Relaxed structures: P63/mmc NbSe2(0001) on Pn-3m Cu2O(111)

3 cells of NbSe2(0001) on 1 of Cu2O(111), with [01-10] along [10-1]; the film is strained by −0.1% and −0.1% in the plane and +0.2% along its normal. The learned potential PET-MAD placed the film on the substrate, for up to three pairs of terminations. DFT then relaxed up to 6 Å on each side of the interface, with the rest of the substrate held and the rest of the film rigid, and the same atoms of each slab alone.

The interface (36 Cu, 6 Nb, 18 O and 12 Se atoms), relaxed in r2SCAN+rVV10:
72
Lattice="5.996 0 0 -2.998 5.1927 0 0 0 46.08" pbc="T T F"
O 2.999 1.243 6.995
Cu 1.519 0.443 7.649
Cu 4.487 0.474 7.666
Cu 2.973 2.923 7.661
Cu 0.066 2.376 7.878
O 2.997 4.707 8.152
O -0.016 3.453 9.441
Cu 3.002 4.97 9.99
Cu -0.008 5.177 10.019
Cu -1.496 2.603 10.106
Cu 1.473 2.617 10.113
O 2.985 1.713 10.627
O 0 0 11.825
Cu 0 1.731 12.437
Cu 2.998 1.731 12.437
Cu -1.499 4.327 12.437
Cu 1.499 4.327 12.437
O 0 3.462 13.049
O 2.998 1.731 14.273
Cu 1.499 0.865 14.884
Cu 4.497 0.865 14.884
Cu 0 3.462 14.884
Cu 2.998 3.462 14.884
O 0 0 15.496
O 0 3.462 16.72
Cu 0 0 17.332
Cu 2.998 0 17.332
Cu -1.499 2.596 17.332
Cu 1.499 2.596 17.332
O 2.998 1.731 17.944
O 0 0 19.168
Cu 0 1.731 19.78
Cu 2.998 1.731 19.78
Cu -1.499 4.327 19.78
Cu 1.499 4.327 19.78
O 0 3.462 20.392
O 2.998 1.731 21.616
Cu 1.499 0.865 22.228
Cu 4.497 0.865 22.228
Cu 0 3.462 22.228
Cu 2.998 3.462 22.228
O 0.001 -0.001 22.783
O -0.002 3.476 24.049
Cu 5.96 0.03 24.6
Cu 3.002 0.041 24.691
Cu 1.512 2.604 24.708
Cu 4.478 2.598 24.703
O 2.994 1.753 25.437
O 5.954 0.05 26.417
Cu -1.523 4.314 26.772
Cu 0.011 1.801 26.895
Cu 1.435 4.377 26.875
Cu 2.706 1.27 27.285
O -0.041 3.524 27.357
Se 2.376 0.614 29.535
Se -0.666 2.215 29.63
Se 2.351 4.006 29.566
Nb 1.334 2.307 31.246
Nb -1.632 3.999 31.218
Nb 4.349 0.504 31.269
Se 2.331 0.538 32.869
Se -0.661 2.271 32.904
Se 2.374 3.989 32.905
Se 0.333 0.518 35.908
Se 3.331 2.249 35.908
Se 0.333 3.98 35.908
Nb 4.332 0.519 37.559
Nb 1.334 2.25 37.559
Nb -1.664 3.981 37.559
Se 0.334 0.518 39.228
Se 3.332 2.249 39.228
Se 0.334 3.98 39.228

The strained slab of P63/mmc NbSe2(0001) alone (6 Nb and 12 Se atoms), relaxed in r2SCAN+rVV10:
18
Lattice="5.996 0 0 -2.998 5.1927 0 0 0 23.04" pbc="T T F"
Se 2.304 0.536 6.633
Se -0.692 2.266 6.633
Se 2.306 3.999 6.632
Nb 4.305 0.538 8.305
Nb 1.309 2.272 8.305
Nb -1.688 3.999 8.306
Se 2.307 0.538 9.959
Se -0.69 2.268 9.96
Se 2.308 4 9.96
Se 0.305 0.537 12.995
Se 3.303 2.268 12.995
Se 0.305 3.999 12.995
Nb 4.304 0.538 14.646
Nb 1.306 2.269 14.646
Nb -1.692 4 14.646
Se 0.306 0.537 16.315
Se 3.304 2.268 16.315
Se 0.306 3.999 16.315
